Relaxed point defects in Mg2HgSe3 (Cc)

Each is one defect in a periodic cell, named by the atoms that it adds and removes. Nearby atoms may have rearranged, and its site needn't be the most stable one. Unless it was free, the lattice is the bulk crystal's, which may come from another functional.

Ge in place of one Se atom (GeHg8Mg16Se23, charge -2), loosely relaxed in r2SCAN+rVV10:
48
Lattice="6.145 -6.3545 -6.9282 6.145 6.3545 -6.9282 8.5291 -6.3545 6.9423" pbc="T T T"
Mg 11.179 -1.018 -10.444
Se 13.592 -1.008 -9.661
Se 9.9 -3.016 -9.545
Se 9.947 1.04 -9.508
Hg 13.512 -1.174 -7.071
Mg 13.49 -5.369 -6.902
Mg 9.965 -3.085 -6.945
Mg 9.795 1.092 -6.938
Mg 6.282 3.167 -6.9
Hg 6.176 -1.161 -6.822
Ge 8.402 -4.997 -6.453
Se 12.235 1.046 -6.173
Se 15.926 -5.254 -6.1
Se 12.325 -3.29 -5.959
Se 8.711 -1.012 -5.999
Se 8.653 3.132 -6.037
Hg 8.679 -4.989 -3.986
Mg 4.984 -3.196 -3.471
Hg 12.179 1.085 -3.523
Mg 8.566 3.192 -3.501
Mg 16 -9.605 -3.367
Mg 12.277 -7.383 -3.4
Hg 15.933 -5.317 -3.406
Mg 12.295 -3.244 -3.392
Mg 8.543 -1.033 -3.436
Hg 4.842 0.997 -3.372
Se 10.976 -9.439 -2.552
Se 14.71 -7.542 -2.583
Se 3.678 -1.212 -2.633
Se 10.988 -1.163 -2.646
Se 11.117 -5.306 -2.505
Se 14.705 -3.097 -2.53
Se 7.312 -3.018 -2.467
Se 7.437 1.096 -2.53
Mg 14.508 -11.788 -0.057
Mg 10.992 -9.511 0.007
Mg 11.09 -5.353 0.017
Mg 7.368 -3.224 0.039
Hg 10.889 -1.203 0.036
Hg 3.719 -0.622 0.295
Se 13.359 -9.68 0.905
Se 9.868 -7.418 0.916
Se 13.502 -5.241 0.854
Se 13.435 -1.179 0.877
Se 9.749 -3.396 0.988
Se 6.323 -1.131 1.001
Mg 9.829 -7.42 3.472
Se 8.555 -5.342 4.3

Ge in place of one Se atom (GeHg8Mg16Se23), loosely relaxed in r2SCAN+rVV10:
48
Lattice="6.145 -6.3545 -6.9282 6.145 6.3545 -6.9282 8.5291 -6.3545 6.9423" pbc="T T T"
Mg 14.656 -3.03 -10.427
Mg 11.057 -1.101 -10.302
Se 13.542 -0.827 -9.841
Se 9.888 1.033 -9.462
Se 9.733 -3.108 -9.277
Hg 13.447 -0.986 -7.216
Mg 6.183 -5.468 -6.872
Mg 13.686 -5.098 -6.929
Mg 9.86 1.108 -6.934
Mg 9.774 -3.113 -6.7
Hg 6.246 -1.117 -6.707
Hg 10.747 -6.967 -6.248
Se 16.077 -5.08 -6.06
Se 12.262 1.171 -6.078
Se 8.414 3.099 -6.125
Se 12.239 -3.192 -6.044
Se 8.742 -0.936 -5.871
Se 13.168 -7.349 -5.768
Hg 8.431 -4.787 -4.764
Mg 12.19 -3.225 -3.455
Mg 15.918 -9.539 -3.404
Hg 15.875 -5.213 -3.366
Mg 4.932 -3.218 -3.369
Hg 12.163 1.102 -3.378
Mg 12.385 -7.284 -3.288
Mg 8.515 -0.985 -3.316
Hg 4.784 1.075 -3.318
Se 10.923 -5.297 -2.726
Se 10.968 -9.342 -2.632
Se 7.321 -3.083 -2.559
Se 3.459 -1.194 -2.575
Se 10.97 -1.122 -2.58
Se 7.379 1.186 -2.553
Se 14.568 -3.051 -2.52
Se 14.776 -7.462 -2.437
Mg 10.98 -5.381 -0.17
Ge 2.351 -0.906 -0.23
Mg 11.164 -9.425 -0.058
Mg 14.488 -3.255 0.045
Mg 7.512 -3.244 -0.043
Hg 10.89 -1.076 0.107
Se 9.795 -7.437 0.822
Se 13.324 -5.336 0.927
Se 13.51 -9.697 0.978
Se 9.868 -3.377 0.965
Se 13.434 -1.124 1.002
Mg 9.616 -7.377 3.362
Se 8.58 -5.267 4.428

Ge in place of one Se atom (GeHg8Mg16Se23, charge +2), loosely relaxed in r2SCAN+rVV10:
48
Lattice="6.145 -6.3545 -6.9282 6.145 6.3545 -6.9282 8.5291 -6.3545 6.9423" pbc="T T T"
Mg 11.194 -0.763 -10.485
Mg 14.865 -3.265 -10.167
Se 10.038 -2.855 -9.71
Se 13.585 -1.11 -9.624
Se 9.907 1.174 -9.453
Mg 10.041 -3.164 -7.203
Hg 6.215 -1.123 -6.983
Mg 6.192 3.13 -6.956
Hg 13.425 -1.207 -6.914
Mg 9.833 0.837 -6.941
Mg 13.405 -5.498 -6.824
Se 12.267 1.095 -6.155
Se 15.877 -5.243 -6.102
Se 8.716 -1.318 -6.051
Se 12.248 -3.362 -5.993
Se 8.411 2.58 -5.736
Hg 5.283 1.397 -3.692
Hg 11.772 1.035 -3.619
Mg 16.134 -9.427 -3.454
Mg 12.271 -7.404 -3.541
Mg 12.377 -3.155 -3.45
Mg 8.662 -1.09 -3.49
Hg 15.906 -5.251 -3.441
Mg 4.911 -3.036 -3.229
Hg 8.667 -5.189 -2.809
Se 14.697 -7.486 -2.684
Se 3.783 -0.728 -2.729
Se 11.226 -5.266 -2.521
Se 14.771 -3.006 -2.547
Se 11.049 -1.19 -2.527
Se 11.148 -9.434 -2.421
Se 7.34 -3.011 -2.449
Se 7.546 0.975 -2.433
Ge 2.899 0.683 -0.854
Mg 13.997 -11.578 -0.092
Mg 11.003 -5.308 0.037
Mg 7.241 -3.014 0.142
Mg 10.989 -9.473 0.154
Hg 10.931 -1.156 0.228
Hg 2.677 -1.378 0.458
Se 13.438 -5.275 0.692
Se 9.79 -7.371 0.904
Se 5.818 -1.074 0.891
Se 13.546 -1.097 0.864
Se 9.665 -3.334 0.958
Se 13.375 -9.5 1.118
Mg 9.877 -7.374 3.429
Se 9.252 -5.224 4.77

Ge in place of one Se atom (GeHg8Mg16Se23, charge +4), relaxed in r2SCAN+rVV10:
48
Lattice="6.145 -6.3545 -6.9282 6.145 6.3545 -6.9282 8.5291 -6.3545 6.9423" pbc="T T T"
Mg 14.88 -3.162 -10.339
Mg 10.918 -1.012 -10.348
Se 13.503 -0.984 -9.888
Se 9.848 -3.136 -9.477
Se 9.939 1.138 -9.455
Mg 19.258 -5.654 -7.628
Mg 10.067 -2.682 -7.04
Mg 13.634 -5.216 -6.934
Mg 9.676 1.129 -6.934
Hg 13.452 -1.069 -6.521
Se 12.182 1.212 -6.306
Se 16.06 -5.164 -6.096
Se 12.24 -3.293 -5.954
Se 8.632 -0.963 -5.962
Se 8.593 3.4 -6.018
Ge 7.502 -6.898 -5.507
Mg 4.988 -3.239 -3.617
Hg 5.107 1.166 -3.53
Mg 15.964 -9.53 -3.355
Mg 12.246 -7.371 -3.394
Hg 15.966 -5.261 -3.415
Mg 12.303 -3.071 -3.366
Mg 8.826 -0.889 -3.416
Se 3.725 -1.093 -2.926
Hg 8.637 -5.009 -2.755
Se 14.696 -7.454 -2.7
Se 14.714 -3.077 -2.594
Se 7.337 -2.836 -2.556
Se 11.095 -9.434 -2.503
Se 11.173 -5.216 -2.537
Se 11.273 -0.875 -2.506
Se 7.54 1.143 -2.537
Hg 4.292 -1.353 -0.497
Hg 14.649 -7.69 -0.072
Mg 14.733 -3.343 -0.096
Mg 11.166 -5.304 0.015
Mg 7.411 -3.07 0.009
Hg 10.495 -1.219 0.028
Mg 11.136 -9.378 0.073
Se 13.54 -9.917 0.802
Se 13.567 -5.381 0.79
Se 9.863 -7.339 0.872
Se 9.741 -3.427 0.997
Se 13.63 -1.219 0.956
Se 6.317 -0.958 0.976
Hg 6.405 -4.953 3.173
Mg 9.755 -7.396 3.438
Se 8.71 -5.307 4.43

Ge in place of one Se atom (GeHg8Mg16Se23, charge -1, atomic moments summing to 0.5 μB), loosely relaxed in r2SCAN+rVV10:
48
Lattice="6.145 -6.3545 -6.9282 6.145 6.3545 -6.9282 8.5291 -6.3545 6.9423" pbc="T T T"
Mg 11.222 -1.004 -10.462
Mg 14.729 -3.207 -10.345
Se 13.639 -1.009 -9.671
Se 9.913 -3.018 -9.576
Se 9.963 1.034 -9.537
Hg 13.518 -1.159 -7.057
Mg 9.941 -2.925 -7.025
Mg 9.878 1.012 -6.987
Mg 13.424 -5.41 -6.87
Mg 6.19 3.131 -6.911
Ge 8.54 -5.004 -6.297
Se 12.289 1.087 -6.181
Se 15.888 -5.244 -6.102
Se 12.258 -3.282 -6.003
Se 8.651 -0.998 -6
Se 8.545 2.888 -5.969
Hg 8.955 -5.08 -3.852
Mg 12.28 -7.409 -3.47
Mg 5.03 -3.201 -3.454
Hg 12.182 1.082 -3.536
Hg 15.938 -5.288 -3.417
Mg 12.32 -3.206 -3.43
Mg 8.568 -1.066 -3.427
Hg 4.88 0.948 -3.273
Se 14.706 -7.516 -2.618
Se 3.678 -1.249 -2.563
Se 11.021 -1.147 -2.647
Se 11.007 -9.447 -2.542
Se 7.386 -3.105 -2.509
Se 14.714 -3.079 -2.53
Se 7.453 1.046 -2.49
Se 11.251 -5.299 -2.444
Mg 14.558 -11.665 -0.177
Mg 11.024 -9.531 0.018
Mg 7.319 -3.099 0.023
Hg 10.995 -1.113 0.046
Hg 14.621 -7.411 0.062
Mg 11.014 -5.318 0.072
Hg 3.144 -1 0.329
Se 13.563 -1.071 0.847
Se 13.418 -9.654 0.912
Se 9.87 -7.443 0.91
Se 13.417 -5.223 0.938
Se 9.733 -3.276 0.934
Se 6.046 -1.094 0.93
Mg 9.856 -7.424 3.459
Mg 9.87 -3.191 3.491
Se 8.622 -5.306 4.236

Ge in place of one Se atom (GeHg8Mg16Se23, charge +1, atomic moments summing to 0.5 μB), relaxed in r2SCAN+rVV10:
48
Lattice="6.145 -6.3545 -6.9282 6.145 6.3545 -6.9282 8.5291 -6.3545 6.9423" pbc="T T T"
Mg 14.792 -3.009 -10.437
Mg 11.1 -1.12 -10.312
Se 13.594 -0.866 -9.767
Se 9.909 0.982 -9.495
Se 9.794 -3.131 -9.296
Hg 13.559 -1.039 -7.128
Mg 9.851 1.068 -6.967
Mg 13.558 -5.264 -6.896
Mg 6.119 3.015 -6.896
Mg 9.915 -2.954 -6.745
Se 12.263 1.12 -6.159
Se 15.981 -5.21 -6.102
Se 8.602 3.173 -6.137
Se 12.322 -3.187 -6.011
Hg 9.861 -5.774 -5.936
Se 8.635 -0.948 -5.945
Hg 8.764 -4.797 -3.58
Mg 12.325 -7.35 -3.472
Hg 12.177 1.097 -3.505
Mg 15.974 -9.561 -3.404
Hg 15.903 -5.294 -3.44
Mg 4.952 -3.316 -3.444
Mg 12.331 -3.165 -3.432
Mg 8.605 -0.898 -3.396
Hg 4.964 1.09 -3.268
Se 11.041 -9.391 -2.588
Se 14.713 -7.51 -2.594
Se 3.632 -1.216 -2.604
Se 11.029 -1.127 -2.607
Se 11.226 -5.254 -2.47
Se 14.704 -3.106 -2.513
Se 7.295 -2.911 -2.504
Se 7.505 1.24 -2.534
Ge 2.277 -1.061 -0.536
Mg 14.421 -11.965 -0.159
Mg 11.149 -9.548 -0.032
Hg 14.63 -7.502 0.061
Mg 11 -5.325 0.06
Mg 7.284 -3.073 0.077
Hg 10.909 -1.158 0.075
Se 9.894 -7.49 0.835
Se 13.557 -9.808 0.922
Se 6.116 -0.925 0.906
Se 13.395 -5.34 0.987
Se 9.689 -3.32 0.968
Se 13.458 -1.267 0.998
Mg 9.747 -7.455 3.356
Se 8.626 -5.335 4.297

Ge in place of one Se atom (GeHg8Mg16Se23, charge +3, atomic moments summing to 0.6 μB), loosely relaxed in r2SCAN+rVV10:
48
Lattice="6.145 -6.3545 -6.9282 6.145 6.3545 -6.9282 8.5291 -6.3545 6.9423" pbc="T T T"
Mg 14.851 -3.204 -10.319
Mg 10.929 -1.12 -10.267
Se 13.464 -1.107 -9.743
Se 9.953 1.087 -9.46
Se 9.798 -3.225 -9.407
Mg 19.313 -5.621 -7.608
Mg 10.005 -2.808 -6.959
Mg 6.221 3.144 -6.958
Mg 13.571 -5.233 -6.913
Mg 9.702 1.069 -6.934
Hg 13.509 -1.047 -6.652
Se 15.987 -5.081 -6.05
Se 12.255 -3.252 -5.951
Se 8.636 3.26 -5.993
Se 8.633 -1.006 -5.932
Ge 7.586 -6.825 -5.224
Hg 8.741 -4.844 -3.786
Mg 5.014 -3.265 -3.596
Hg 5.107 1.124 -3.553
Mg 12.256 -7.324 -3.424
Mg 12.322 -3.055 -3.355
Mg 8.799 -0.926 -3.375
Mg 15.942 -9.535 -3.349
Hg 15.961 -5.224 -3.338
Se 3.733 -1.123 -2.881
Se 14.698 -7.442 -2.682
Se 11.125 -5.185 -2.617
Se 7.366 -2.906 -2.594
Se 11.093 -9.404 -2.527
Se 14.721 -3.036 -2.536
Se 11.252 -0.876 -2.452
Se 7.519 1.102 -2.513
Hg 4.22 -1.435 -0.425
Mg 11.123 -5.279 -0.073
Mg 7.479 -3.144 -0.063
Mg 11.116 -9.355 0.042
Hg 14.636 -7.606 -0.038
Hg 10.553 -1.112 0.181
Se 6.057 -5.155 0.62
Se 13.511 -9.844 0.805
Se 13.533 -5.291 0.763
Se 9.893 -7.313 0.89
Se 6.341 -1.031 0.942
Se 9.785 -3.391 1.005
Se 13.603 -1.106 1.031
Hg 6.329 -5.009 3.174
Mg 9.78 -7.385 3.451
Se 8.685 -5.306 4.407
